Relaxed structures: amorphous SiO2/HfO2 with an oxide layer of 75% Ag and 25% Eu

Each slab has the added oxide between SiO2 below and HfO2 above. Learned potentials melted, quenched and relaxed it. DFT then relaxed only its middle, for up to 12 steps.

A slab (Ag6Eu2Hf24O102Si24), relaxed in r2SCAN:
158
Lattice="10.5 0 0 0 10.5 0 0 0 29" pbc="T T F"
O 1.223 1.496 5.421
O 0.797 4.043 5.414
O 8.543 4.627 5.39
O 10.306 6.548 5.412
O 3.434 2.932 5.705
O 5.775 4.204 5.651
O 0.224 9.252 5.75
Si 10.056 5 5.894
Si 1.808 2.898 6.03
Si 1.114 0.074 6.202
Si 7.151 4.893 6.214
O 6.842 6.506 6.246
O 2.092 7.518 6.242
Si 0.482 7.724 6.294
O 2.669 10.062 6.255
Si 4.738 3.371 6.608
O 4.549 8.046 6.552
Si 3.081 8.616 6.89
Si 5.918 7.465 7.183
O 5.706 2.26 7.378
O 10.038 4.964 7.525
O 0.391 0.531 7.57
O 1.788 3.089 7.667
O 7.397 4.171 7.66
O 6.677 8.809 7.665
O 8.363 1.619 7.755
O 4.088 4.281 7.804
O 0.072 7.45 7.869
Si 7.131 2.637 8.145
Si 9.507 0.617 8.378
Si 2.647 4.184 8.54
O 1.87 5.605 8.529
Si 0.286 5.98 8.55
O 5.611 6.534 8.475
O 2.691 8.867 8.455
O 8.942 9.605 8.482
Si 7.537 9.067 9.01
O 7.189 2.543 9.76
O 7.629 7.7 9.828
O 6.795 10.252 9.849
O 9.666 1.295 9.872
O 9.938 5.776 9.902
Si 6.446 6.568 9.931
O 2.993 4.088 10.124
Si 2.668 8.468 10.069
O 7.324 5.268 10.349
O 2.88 6.854 10.505
Si 8.474 2.089 10.659
O 1.331 9.03 10.725
O 4.079 9.096 10.662
Si 8.837 5.157 10.943
O 9.122 3.494 11.2
Si 2.765 5.364 11.172
O 5.536 6.978 11.202
Si 6.545 0.203 11.39
O 5.293 1.17 11.741
O 7.892 1.07 11.797
O 1.326 5.141 11.811
Si 4.955 8.366 11.825
Ag 0.224 7.459 11.937
Ag 0.624 0.154 12.19
O 6.255 9.314 12.187
O 3.844 5.147 12.395
O 9.173 5.697 12.405
Eu 0.135 3.959 13.113
O 4.015 8.221 13.139
Si 4.684 1.282 13.25
O 3.366 0.311 13.36
O 4.328 2.824 13.53
O 1.419 8.878 13.651
O 0.017 1.731 13.758
Si 3.785 4.313 13.767
Si 2.956 9.26 13.857
O 5.791 0.874 14.357
O 2.287 4.136 14.378
Ag 10.153 7.755 14.614
O 4.643 5.093 14.97
O 10.451 4.971 15.089
O 6.162 8.528 15.215
O 8.319 6.491 15.498
O 3.218 9.338 15.476
Hf 9.908 1.492 15.602
Hf 6.692 10.326 15.727
O 8.668 10.358 15.715
O 8.645 2.964 15.758
Ag 2.44 0.87 15.979
O 2.527 6.399 16.008
Hf 1.466 4.462 16.227
Si 3.985 5.714 16.323
O 1.089 2.551 16.358
Hf 8.881 4.808 16.378
Hf 6.765 7.213 16.46
O 0.407 8.802 16.734
Hf 2.239 8.267 16.994
O 4.883 6.762 17.108
O 3.463 4.489 17.319
O 6.392 0.725 17.438
O 7.235 5.208 17.545
O 10.216 0.766 17.583
O 7.467 8.663 17.55
O 10.469 4.978 17.664
Hf 9.341 9.454 17.849
O 3.361 9.512 18.078
O 1.805 7.167 18.616
O 2.719 2.271 18.83
O 9.635 7.815 18.955
O 8.268 2.69 19.071
Hf 3.456 0.489 19.337
Hf 6.916 1.15 19.262
Eu 0.181 1.902 19.326
O 5.551 2.776 19.316
Hf 3.653 3.962 19.307
Hf 7.104 4.307 19.312
Hf 0.204 6.244 19.337
Ag 4.103 7.518 19.469
Ag 7.192 7.777 19.643
O 8.664 10.493 19.644
O 1.653 0.082 19.942
O 1.864 4.795 19.888
O 5.25 5.186 19.861
O 8.825 5.205 19.933
O 5.339 10.454 19.928
O 0.051 1.247 21.503
O 3.557 1.243 21.497
O 7.062 1.244 21.497
O 0.06 6.499 21.511
O 3.567 6.498 21.503
O 7.061 6.496 21.506
O 0.058 3.973 21.701
O 3.561 3.97 21.688
O 7.06 3.969 21.697
O 0.056 9.218 21.703
O 3.557 9.218 21.696
O 7.06 9.216 21.699
Hf 1.811 5.089 21.987
Hf 5.311 5.087 21.985
Hf 8.808 5.088 21.993
Hf 1.807 10.335 21.986
Hf 5.309 10.332 21.98
Hf 8.807 10.336 21.987
Hf 0.057 2.5 23.087
Hf 3.559 2.5 23.079
Hf 7.058 2.496 23.084
Hf 3.56 7.749 23.09
Hf 7.058 7.748 23.093
Hf 0.058 7.752 23.097
O 5.309 1.204 23.449
O 1.806 1.208 23.454
O 8.804 1.205 23.46
O 1.812 3.648 23.509
O 5.306 3.646 23.51
O 8.806 3.647 23.517
O 1.817 6.457 23.462
O 5.31 6.454 23.463
O 8.808 6.456 23.468
O 1.808 8.9 23.517
O 5.308 8.898 23.513
O 8.806 8.899 23.521

A slab (Ag6Eu2Hf24O102Si24), relaxed in r2SCAN:
158
Lattice="10.5 0 0 0 10.5 0 0 0 29" pbc="T T F"
O 5.078 5.465 5.539
O 4.267 8.167 5.486
O 4.216 2.88 5.614
O 3.462 0.288 5.729
O 9.48 2.924 5.926
O 1.594 2.156 6.008
O 6.843 3.628 5.978
O 1.657 8.867 6.125
Si 5.261 3.991 6.239
Si 5.203 6.975 6.165
Si 3.259 9.254 6.236
Si 3.172 1.799 6.285
O 6.788 7.422 6.267
O 10.28 0.239 6.361
O 8.656 5.58 6.448
O 9.494 8.159 6.497
Si 0.085 1.847 6.557
Si 8.335 3.964 6.553
Si 0.212 9.227 6.848
Si 8.275 7.118 6.929
O 4.516 6.729 7.605
O 3.715 9.208 7.806
O 3.427 1.845 7.896
O 4.916 3.97 7.851
O 8.313 3.641 8.133
O 0.013 2.103 8.159
O 8.092 7.309 8.549
O 0.502 9.185 8.467
Si 3.869 7.798 8.604
Si 4.4 2.756 8.825
Si 9.313 2.744 9.027
O 2.362 7.375 9.032
O 5.733 1.923 9.22
O 10.435 6.85 9.554
Si 1.022 8.056 9.55
Ag 2.68 10.466 9.721
O 8.277 1.715 9.763
Si 8.925 7.253 9.97
O 4.551 8.21 9.992
O 3.572 3.006 10.182
Si 6.848 2.272 10.318
O 9.926 3.599 10.273
O 6.772 3.889 10.471
O 9.117 8.652 10.813
O 8.3 6.063 10.861
O 1.38 8.789 10.899
O 5.823 6.41 11.131
Si 6.952 5.259 11.348
Si 5.295 7.916 11.41
O 6.326 9.176 11.495
O 6.38 1.456 11.632
Si 2.998 2.466 11.63
O 1.419 2.709 11.627
Si 0.107 3.656 11.771
O 3.016 0.814 11.857
Si 9.633 9.594 12.092
O 0.406 0.103 12.226
O 0.647 5.096 12.199
Si 6.744 0.016 12.333
Ag 1.463 7.095 12.286
O 8.354 0.033 12.397
O 3.841 3.225 12.774
O 6.997 4.782 12.845
O 4.487 7.909 12.814
Si 1.876 0.194 12.961
O 9.621 3.093 12.962
Ag 9.417 6.106 13.165
O 9.788 8.621 13.395
Ag 2.895 4.976 13.468
O 2.384 9.204 13.507
O 5.991 0.044 13.745
Eu 5.691 3.583 14.118
Si 3.536 8.162 14.129
O 1.865 1.129 14.242
Si 8.994 3.178 14.473
O 2.899 6.712 14.547
O 7.597 2.318 14.577
O 8.093 7.262 14.743
O 8.613 4.699 14.893
Si 9.059 8.527 14.853
Ag 1.908 2.952 15.322
O 5.735 5.42 15.405
O 8.309 9.87 15.376
Hf 6.659 0.631 15.507
O 4.233 8.663 15.531
O 9.992 2.646 15.662
Ag 1.221 10.016 15.747
O 5.106 2.065 15.873
O 10.162 8.453 16.044
Hf 7.533 5.866 16.121
Eu 4.02 6.374 16.764
O 6.009 9.988 17.036
O 2.672 0.827 17.245
O 3.013 4.155 17.228
O 7.883 1.091 17.285
O 7.888 7.672 17.299
O 2.48 8.065 17.3
O 8.235 4.24 17.373
Hf 9.072 9.462 17.533
Hf 4.062 2.359 17.583
Hf 9.365 2.492 17.565
Hf 3.99 9.541 17.555
O 10.317 0.618 17.852
O 6.079 5.799 17.908
O 0.55 5.868 18.419
O 4.867 7.984 18.459
O 0.461 2.873 18.641
O 5.702 2.902 18.568
O 4.687 0.657 18.726
O 10.322 8.726 18.797
Hf 1.513 0.893 18.931
Hf 6.627 0.913 18.899
Hf 1.751 4.438 18.907
Hf 1.42 7.616 18.907
Hf 6.761 7.594 18.911
Hf 7.032 4.343 18.965
O 7.663 9.577 19.233
O 2.822 2.511 19.399
O 8.107 2.512 19.421
O 2.554 9.636 19.374
O 2.883 6.054 19.452
O 7.954 6.067 19.558
O 1.543 0.807 21.064
O 6.793 0.804 21.065
O 1.543 4.305 21.066
O 6.791 4.307 21.066
O 1.543 7.807 21.064
O 6.793 7.802 21.064
O 4.071 0.807 21.265
O 9.323 0.803 21.264
O 4.071 4.309 21.265
O 9.321 4.301 21.265
O 4.072 7.807 21.263
O 9.322 7.804 21.262
Hf 2.961 2.558 21.549
Hf 2.96 6.058 21.55
Hf 8.211 6.053 21.549
Hf 2.961 9.556 21.549
Hf 8.211 9.555 21.549
Hf 8.21 2.552 21.55
Hf 0.299 0.802 22.652
Hf 5.546 0.805 22.652
Hf 0.297 4.301 22.652
Hf 5.546 4.306 22.653
Hf 0.296 7.802 22.651
Hf 5.548 7.805 22.651
O 1.594 2.554 23.022
O 6.841 2.554 23.021
O 1.595 6.056 23.023
O 6.845 6.058 23.024
O 1.594 9.554 23.022
O 6.843 9.557 23.021
O 4.401 2.559 23.077
O 9.653 2.552 23.077
O 4.403 6.059 23.076
O 9.654 6.053 23.074
O 4.402 9.555 23.076
O 9.653 9.553 23.076

A slab (Ag6Eu2Hf24O102Si24), relaxed in r2SCAN:
158
Lattice="10.5 0 0 0 10.5 0 0 0 29" pbc="T T F"
O 6.141 0.869 5.32
O 4.824 8.987 5.441
O 6.362 3.542 5.547
O 5.346 5.989 5.498
O 8.602 1.873 5.607
O 3.577 0.885 5.94
Si 7.016 2.098 5.947
Si 4.957 0.007 6.048
O 0.947 1.643 6.081
O 10.083 3.88 6.07
O 9.335 6.486 6.131
Si 5.143 7.518 6.108
O 1.465 5.712 6.174
Si 9.977 2.309 6.416
Si 5.979 4.816 6.476
Si 10.425 5.354 6.626
O 6.708 7.78 6.588
O 1.809 9.721 6.733
Si 2.174 0.802 6.761
Si 7.979 6.825 7.006
O 3.753 7.246 6.971
O 7.331 5.355 7.196
Si 2.366 6.455 7.325
O 6.782 2.084 7.56
O 5.356 10.391 7.646
O 5.014 4.557 7.757
O 1.222 7.476 7.87
O 9.706 1.882 7.962
Si 1.21 9.049 8.08
O 10.347 5.186 8.242
O 8.545 7.534 8.326
Si 6.513 0.741 8.417
O 2.41 1.189 8.357
O 10.334 9.829 8.355
O 7.905 10.429 8.435
O 2.702 5.34 8.452
Si 9.359 0.531 8.796
Si 4.13 4.897 9.073
O 2.058 9.404 9.437
Si 2.458 0.44 9.802
O 6.126 1.211 9.889
Si 0.093 5.098 9.868
O 4.612 6.202 9.924
Si 8.308 7.12 9.899
O 4.124 3.605 10.034
O 7.118 6.048 10.231
O 9.45 1.006 10.337
O 10.31 3.54 10.281
O 9.609 6.3 10.45
O 3.828 0.286 10.625
O 1.474 1.365 10.684
O 1.455 5.465 10.702
O 7.936 8.463 10.739
Si 0.039 2.063 10.942
Si 5.738 6.163 11.096
Si 5.244 0.81 11.173
Si 4.317 3.588 11.666
O 6.09 10.149 11.939
O 5.36 4.84 11.99
O 5.886 7.487 12.031
O 4.992 2.159 12.058
Si 6.96 8.754 12.05
O 2.817 3.777 12.245
Si 1.807 5.083 12.266
O 10.322 2.11 12.529
O 0.289 4.732 12.895
O 2.605 6.206 13.073
Ag 9.454 6.837 13.162
O 7.919 8.88 13.328
Si 10.191 3.336 13.639
O 8.642 3.15 14.06
Eu 8.403 0.482 14.408
O 0.1 9.765 14.745
O 0.688 3.112 14.838
Hf 3.616 5.964 14.858
O 3.506 4.048 15.026
Ag 7.811 7.132 15.355
O 6.575 0.407 15.466
Ag 0.183 7.643 15.533
Ag 5.711 8.935 15.565
Ag 7.906 4.271 15.69
O 5.294 6.757 15.667
O 2.18 6.521 15.927
Si 0.516 0.104 16.068
O 1.84 1.099 16.086
Hf 2.145 3.202 16.157
O 9.525 0.839 16.29
Eu 5.664 1.283 17.397
O 1.178 4.397 17.403
O 7.134 5.092 17.446
O 0.896 9.81 17.449
Ag 9.148 6.117 17.484
O 3.524 2.457 17.607
O 7.139 7.805 17.613
O 7.565 2.55 17.666
O 3.97 5.051 17.659
Hf 5.592 6.431 17.917
O 0.449 7.193 17.862
O 3.828 7.568 17.863
Hf 2.233 6.188 18.032
O 0.404 1.957 18.189
O 4.065 10.392 18.187
Hf 2.222 0.891 18.316
Hf 8.927 1.153 18.271
O 7.115 0.045 18.483
O 9.268 4.691 19.196
O 9.373 9.964 19.231
Hf 0.479 3.657 19.314
Hf 3.963 3.746 19.312
Hf 7.408 3.841 19.258
Hf 0.398 8.658 19.277
Hf 7.577 8.778 19.298
Hf 3.762 8.832 19.383
O 5.703 5.048 19.492
O 5.616 2.468 19.611
O 2.188 4.843 19.611
O 5.654 7.844 19.717
O 2.027 9.97 19.703
O 2.309 2.287 19.829
O 2.173 7.488 19.768
O 9.157 7.581 19.833
O 9.018 2.322 19.867
O 0.41 3.501 21.443
O 3.904 3.503 21.441
O 7.412 3.5 21.44
O 0.409 8.75 21.438
O 3.904 8.752 21.438
O 7.412 8.75 21.435
O 0.413 0.974 21.632
O 3.912 0.977 21.632
O 7.413 0.975 21.634
O 0.415 6.222 21.634
O 3.912 6.226 21.633
O 7.414 6.224 21.627
Hf 2.162 2.095 21.925
Hf 5.663 2.092 21.924
Hf 9.164 2.092 21.925
Hf 2.162 7.343 21.924
Hf 5.664 7.342 21.919
Hf 9.165 7.341 21.921
Hf 0.413 4.757 23.027
Hf 3.912 4.76 23.024
Hf 7.414 4.758 23.02
Hf 0.412 10.005 23.023
Hf 3.911 10.009 23.022
Hf 7.413 10.005 23.021
O 2.161 3.467 23.397
O 5.661 3.468 23.392
O 9.163 3.465 23.395
O 5.665 5.908 23.448
O 9.162 5.907 23.45
O 2.16 8.716 23.393
O 5.662 8.716 23.387
O 9.162 8.713 23.39
O 2.163 0.658 23.451
O 5.662 0.656 23.45
O 9.163 0.655 23.452
O 2.165 5.909 23.454

A slab (Ag6Eu2Hf24O102Si24), relaxed in r2SCAN:
158
Lattice="10.5 0 0 0 10.5 0 0 0 29" pbc="T T F"
O 1.266 4.502 5.35
O 9.204 5.132 5.527
O 0.423 7.21 5.459
O 2.024 1.841 5.676
O 6.231 4.824 5.715
O 1.295 9.807 5.744
O 7.524 7.031 5.784
Si 0.225 5.643 5.915
O 9.134 9.117 5.899
O 6.347 9.361 5.865
O 3.734 3.728 6.059
Si 7.704 5.474 6.122
Si 2.143 3.384 6.179
Si 0.193 8.676 6.184
Si 7.675 8.526 6.346
O 3.873 10.435 6.268
Si 2.305 0.413 6.409
Si 4.957 4.532 6.744
Si 5.14 9.681 6.941
O 4.251 5.845 7.382
O 0.579 5.734 7.509
O 1.551 3.405 7.721
O 7.866 5.01 7.67
O 4.654 8.32 7.68
O 0.396 8.59 7.775
O 2.048 0.667 7.993
O 5.615 3.677 7.961
O 7.579 8.41 7.971
O 5.914 10.472 8.142
O 7.849 2.363 8.41
Si 7.139 3.821 8.49
Si 4.088 7.032 8.47
Si 1.022 4.642 8.633
O 2.556 7.418 8.82
Si 7.001 9.549 8.965
Si 1.189 8.236 9.123
O 8.324 10.353 9.231
Si 2.255 0.57 9.606
Si 8.36 1.39 9.575
O 9.928 1.512 9.634
O 10.385 4.019 9.62
O 2.13 5.007 9.814
O 4.898 6.681 9.803
O 0.174 7.284 9.944
O 7.205 4.353 10.002
O 1.602 9.602 9.951
O 3.766 0.686 10.25
O 6.403 9.01 10.341
O 1.661 1.903 10.354
Si 0.202 2.632 10.435
O 7.555 1.636 10.932
Si 7.542 5.05 11.4
O 8.905 5.903 11.428
Si 4.907 6.602 11.42
Si 10.208 6.879 11.437
Si 2.212 5.061 11.474
Si 4.279 1.144 11.748
O 5.277 2.446 11.874
O 3.578 5.835 11.886
O 6.291 5.926 11.866
Si 6.121 9.147 11.938
O 10.229 2.71 11.964
O 0.997 6.045 12.055
Si 6.885 2.319 12.23
O 4.954 8.018 12.19
O 2.122 3.71 12.291
O 10.029 8.177 12.317
O 5.282 10.488 12.275
O 7.56 3.813 12.466
O 2.998 1.206 12.77
O 7.457 9.066 12.791
Hf 1.173 2.09 13.186
O 7.348 1.523 13.535
O 0.097 0.409 13.55
Hf 9.273 9.422 13.694
Ag 1.883 7.349 13.757
Ag 3.315 10.059 14.116
Ag 9 3.561 14.323
O 0.688 3.005 14.924
O 10.121 8.101 15.001
O 3.156 8.32 15.203
O 5.028 1.203 15.293
O 8.125 9.961 15.318
Hf 6.942 1.093 15.443
Ag 10.174 5.976 15.491
O 7.419 3.019 15.892
Ag 7.079 8.29 16.136
Si 0.665 3.017 16.586
Eu 0.567 8.623 16.902
Hf 3.936 8.4 16.972
Eu 3.89 1.526 17.078
O 10.27 1.756 17.12
O 2.167 2.893 17.123
O 10.404 4.425 17.092
O 5.517 7.149 17.216
O 2.297 7.072 17.383
O 5.191 9.929 17.392
O 2.426 10.048 17.4
O 7.155 1.089 17.645
Hf 7.06 3.184 17.789
O 7.334 5.17 18.006
O 9.697 7.056 18.056
O 5.155 3.013 18.165
O 9.567 9.731 18.288
Hf 9.577 1.177 18.877
Hf 9.513 5.082 18.882
Hf 6.237 6.574 18.95
O 8.809 3.154 18.968
O 3.715 8.427 19.141
O 7.132 8.489 19.13
Hf 6.201 10.316 19.084
Hf 2.458 6.806 19.283
Hf 2.456 10.004 19.409
O 1.084 8.414 19.512
Hf 9.254 8.242 19.565
O 4.289 0.55 19.717
Ag 3.669 3.541 19.679
O 4.385 6.008 19.74
O 0.857 0.804 19.797
O 0.781 5.703 19.787
O 7.879 0.625 19.92
O 8.139 6.339 19.925
O 2.605 4.566 21.452
O 6.109 4.558 21.455
O 9.605 4.562 21.452
O 2.6 9.812 21.452
O 6.106 9.809 21.457
O 9.597 9.812 21.456
O 2.603 7.089 21.638
O 6.102 7.083 21.646
O 9.601 7.086 21.642
O 2.606 1.837 21.654
O 6.106 1.833 21.661
O 9.603 1.837 21.656
Hf 0.852 0.722 21.942
Hf 4.353 0.722 21.948
Hf 7.854 0.72 21.949
Hf 0.852 5.972 21.93
Hf 4.351 5.97 21.936
Hf 7.852 5.967 21.936
Hf 2.606 3.308 23.038
Hf 6.107 3.305 23.043
Hf 9.607 3.308 23.04
Hf 2.602 8.553 23.031
Hf 6.104 8.55 23.036
Hf 9.601 8.551 23.034
O 0.854 4.597 23.403
O 4.353 4.596 23.408
O 7.857 4.595 23.41
O 0.848 9.842 23.407
O 4.348 9.841 23.41
O 7.851 9.839 23.416
O 0.857 2.156 23.469
O 4.355 2.156 23.474
O 7.857 2.154 23.477
O 0.853 7.401 23.458
O 4.35 7.401 23.462
O 7.852 7.399 23.462

A slab (Ag6Eu2Hf24O102Si24), relaxed in r2SCAN:
158
Lattice="10.5 0 0 0 10.5 0 0 0 29" pbc="T T F"
O 4.432 2.27 5.335
O 1.666 3.479 5.452
O 6.175 0.134 5.621
O 9.395 3.806 5.679
O 7.003 2.709 5.753
O 8.606 9.774 6.004
Si 5.783 1.675 6.062
Si 3.135 2.977 6.068
O 7.207 5.324 6.295
O 6.801 7.912 6.277
O 0.163 8.031 6.327
Si 0.353 3.848 6.404
Si 7.929 3.869 6.406
Si 7.053 9.508 6.447
O 0.58 0.2 6.561
O 3.737 4.37 6.633
Si 10.016 9.482 6.744
O 2.503 6.864 6.78
O 0.433 5.36 7.02
O 2.725 1.775 7.074
Si 6.63 6.561 7.182
Si 0.928 6.899 7.233
Si 3.577 5.791 7.379
O 5.041 6.431 7.471
Si 1.262 1.297 7.563
O 0.365 2.667 7.55
O 5.627 1.62 7.697
O 8.175 3.65 7.992
O 6.676 9.743 8.02
O 9.646 9.429 8.312
O 7.392 6.573 8.627
Si 6.426 0.661 8.754
O 2.892 5.455 8.81
O 0.65 7.372 8.788
O 1.536 0.612 8.992
O 7.923 1.244 9.017
Si 8.207 2.83 9.345
Si 10.153 8.487 9.516
O 9.624 2.919 10.038
Si 7.482 5.524 10.018
O 5.635 0.367 10.106
O 7.139 3.878 10.055
O 1.639 3.779 10.32
Si 2.775 4.928 10.339
Ag 6.63 8.569 10.337
O 8.945 8.112 10.492
Si 1.416 0.305 10.565
O 0.507 9.441 10.567
O 4.211 4.307 10.805
O 8.865 5.558 10.859
Si 0.373 3.066 11.031
O 6.241 6.032 10.953
O 0.738 1.529 11.381
O 2.423 6.09 11.433
O 2.74 10.459 11.397
Ag 6.888 0.434 11.733
Si 5.298 4.965 11.812
O 10.418 3.956 12.29
Si 9.474 5.288 12.382
O 3.64 8.276 12.372
Eu 9.659 8.814 12.57
O 6.052 3.833 12.681
Si 3.207 6.747 12.732
Si 2.685 9.546 12.754
O 4.574 5.895 12.902
O 10.221 6.587 12.918
O 8.546 0.275 12.957
O 1.211 9.078 13.173
O 8.27 4.933 13.42
Si 7.115 3.934 13.921
O 3.316 10.341 14.027
O 7.574 2.421 14.205
O 2.502 6.754 14.166
Si 8.302 0.966 14.409
O 9.133 8.214 14.759
Eu 0.568 6.976 15.122
O 2.539 2.09 15.187
O 7.225 10.485 15.198
O 9.642 1.108 15.251
O 6.422 4.524 15.282
Si 2.649 0.465 15.4
O 0.436 4.838 15.383
Ag 3.949 8.143 15.435
Ag 4.663 2.986 15.47
O 6.111 7.561 15.617
O 1.304 10.226 15.883
Hf 7.749 8.682 15.986
Hf 1.641 3.653 16.233
O 3.766 0.096 16.543
O 3.275 4.793 16.493
Hf 6.173 5.92 16.742
Ag 6.727 1.497 16.856
Hf 10.331 0.485 17.076
O 7.886 6.832 17.331
O 8.857 9.549 17.359
O 1.286 2.03 17.6
O 1.586 7.342 17.635
O 8.831 1.817 17.718
O 4.653 6.881 17.795
O 4.907 2.288 17.866
O 1.235 4.503 18.112
Hf 2.818 5.818 18.173
Hf 4.181 0.447 18.412
O 6.182 4.719 18.431
O 5.726 9.716 18.586
O 0.547 10.02 18.726
O 8.969 4.646 18.847
Hf 8.489 6.441 19.227
Hf 8.54 2.837 19.292
Hf 1.406 8.45 19.31
O 3.249 9.4 19.286
Hf 1.621 2.959 19.351
Hf 5.098 3.452 19.441
Hf 4.917 8.086 19.385
O 3.296 4.308 19.493
Ag 8.372 9.931 19.457
O 3.269 1.783 19.816
O 10.19 7.282 19.826
O 6.715 2.237 19.929
O 3.14 7.036 19.885
O 6.715 7.207 19.894
O 10.314 2.255 19.952
O 1.48 0.337 21.494
O 4.981 0.341 21.494
O 8.488 0.337 21.494
O 1.479 5.587 21.495
O 4.978 5.59 21.493
O 8.488 5.589 21.494
O 1.479 2.866 21.69
O 4.976 2.868 21.687
O 8.477 2.866 21.692
O 1.476 8.115 21.694
O 4.976 8.117 21.69
O 8.473 8.115 21.692
Hf 3.227 1.754 21.977
Hf 6.726 1.756 21.979
Hf 10.228 1.752 21.977
Hf 3.225 7.005 21.979
Hf 6.724 7.004 21.98
Hf 10.225 7.002 21.98
Hf 1.479 4.339 23.079
Hf 4.977 4.34 23.078
Hf 8.48 4.339 23.079
Hf 1.477 9.59 23.079
Hf 4.977 9.59 23.079
Hf 8.477 9.589 23.079
O 6.729 0.384 23.449
O 6.728 5.633 23.449
O 3.226 0.385 23.45
O 10.229 0.383 23.452
O 3.229 3.193 23.504
O 6.725 3.194 23.503
O 10.228 3.193 23.501
O 3.227 5.635 23.452
O 10.229 5.634 23.454
O 3.227 8.445 23.505
O 6.723 8.443 23.507
O 10.224 8.443 23.504

A slab (Ag6Eu2Hf24O102Si24), relaxed in r2SCAN:
158
Lattice="10.5 0 0 0 10.5 0 0 0 29" pbc="T T F"
O 7.487 4.775 5.413
O 4.785 4.361 5.522
O 6.222 2.207 5.685
O 9.976 4.324 5.847
O 2.153 3.563 5.882
O 9.567 6.902 5.878
Si 6.265 3.812 5.971
O 1.538 8.068 6.098
O 0.274 1.742 6.172
Si 8.825 5.439 6.176
O 6.051 10.086 6.245
O 8.296 1.01 6.339
O 9.984 9.557 6.267
Si 0.625 3.317 6.417
Si 3.409 4.463 6.405
O 2.889 5.972 6.427
O 4.306 8.141 6.502
Si 10.488 8.053 6.616
Si 6.728 1.001 6.669
Si 9.77 0.587 6.76
Si 2.859 7.511 6.867
Si 5.507 8.925 7.248
O 6.395 3.799 7.592
O 8.242 5.737 7.663
O 6.797 7.999 7.686
O 3.838 4.085 7.939
O 0.604 3.731 7.971
O 6.477 1.127 8.297
O 0.049 7.833 8.268
O 9.853 0.628 8.367
Si 7.15 6.618 8.48
O 2.609 7.785 8.451
Si 5.287 4.387 8.601
O 4.895 9.647 8.567
O 5.663 5.964 8.668
Ag 10.009 5.196 9.266
Si 1.277 8.175 9.322
Si 5.686 0.25 9.445
O 1.217 9.804 9.597
Ag 1.937 3.34 9.675
Si 10.29 0.049 9.793
O 7.708 6.811 9.955
O 5.891 3.842 10.069
O 9.215 9.449 10.313
O 4.677 1.099 10.402
O 6.676 9.967 10.438
O 1.062 7.466 10.697
O 8.634 3.404 10.792
O 10.33 1.278 10.863
Si 7.096 3.833 11.211
O 5.288 7.012 11.316
Si 7.951 9.508 11.316
Ag 1.023 5.615 11.378
Si 6.89 6.803 11.377
Si 9.926 2.692 11.593
O 0.709 3.627 11.637
Si 4.02 1.265 11.887
O 7.18 5.304 11.946
O 3.471 2.818 11.975
O 2.852 0.191 12.118
O 7.605 8.079 12.077
O 6.773 2.755 12.337
O 3.054 8.058 12.325
O 8.255 0.031 12.483
O 3.577 5.464 12.622
Si 4.25 6.994 12.608
Si 2.343 9.381 12.948
O 5.066 1.085 13.148
O 0.708 9.513 13.066
O 9.654 2.266 13.171
Si 3.551 3.942 13.182
Hf 9.809 0.309 13.699
Si 5.986 2.35 13.683
O 4.976 3.634 13.938
O 5.095 7.329 13.919
Ag 6.222 9.25 14.188
O 2.364 3.702 14.259
O 2.834 9.387 14.504
Ag 10.024 3.839 14.745
O 6.828 2.093 14.991
Ag 6.025 5.561 14.982
O 8.434 10.09 14.993
O 0.48 0.516 15.404
Si 2.253 4.268 15.808
O 0.926 5.224 15.897
Hf 1.56 9.17 15.947
O 3.637 5.098 16.044
O 7.518 7.026 16.093
O 10.382 8.005 16.291
Hf 8.426 8.755 16.418
O 2.015 2.991 16.847
Eu 7.668 1.407 16.899
O 9.527 2.702 17.125
O 2.588 7.726 17.188
O 6.699 9.866 17.184
Hf 0.631 1.474 17.269
O 2.011 10.439 17.366
O 5.826 4.935 17.591
O 9.467 10.424 17.554
O 9.224 5.38 17.698
Hf 4.057 6.133 17.701
Hf 0.545 6.339 17.691
Hf 7.358 6.259 17.948
O 2.27 5.365 18.159
O 5.519 7.455 18.382
O 8.155 8.041 18.473
O 7.422 2.702 18.755
O 4.071 2.715 19.009
Hf 9.353 3.778 19.02
O 0.417 7.878 18.966
Hf 6.106 9.298 19.032
O 0.653 2.545 19.09
Eu 2.429 9.134 19.092
Hf 2.333 3.664 19.212
Hf 5.753 3.712 19.251
Hf 9.559 9.361 19.293
O 0.423 5.051 19.603
O 4.227 5.23 19.643
O 4.4 10.126 19.55
O 7.605 5.109 19.672
O 7.711 10.314 19.734
O 0.68 10.424 19.734
O 2.421 3.897 21.309
O 5.924 3.893 21.308
O 9.419 3.895 21.307
O 2.426 9.146 21.314
O 5.919 9.145 21.307
O 9.421 9.144 21.31
O 2.421 1.174 21.506
O 5.919 1.173 21.506
O 9.421 1.171 21.504
O 2.422 6.424 21.504
O 5.922 6.422 21.502
O 9.422 6.423 21.504
Hf 0.671 0.061 21.795
Hf 4.17 0.059 21.795
Hf 7.669 0.06 21.792
Hf 0.671 5.311 21.791
Hf 4.171 5.31 21.79
Hf 7.67 5.31 21.791
Hf 2.421 2.647 22.894
Hf 5.921 2.647 22.895
Hf 9.42 2.648 22.892
Hf 2.423 7.895 22.896
Hf 5.922 7.896 22.892
Hf 9.422 7.896 22.895
O 0.67 1.502 23.319
O 4.169 1.5 23.321
O 7.671 1.501 23.317
O 0.668 3.943 23.265
O 4.172 3.942 23.266
O 7.671 3.944 23.268
O 4.173 6.749 23.317
O 0.672 6.751 23.318
O 7.672 6.751 23.316
O 0.67 9.192 23.27
O 4.174 9.191 23.272
O 7.668 9.193 23.267
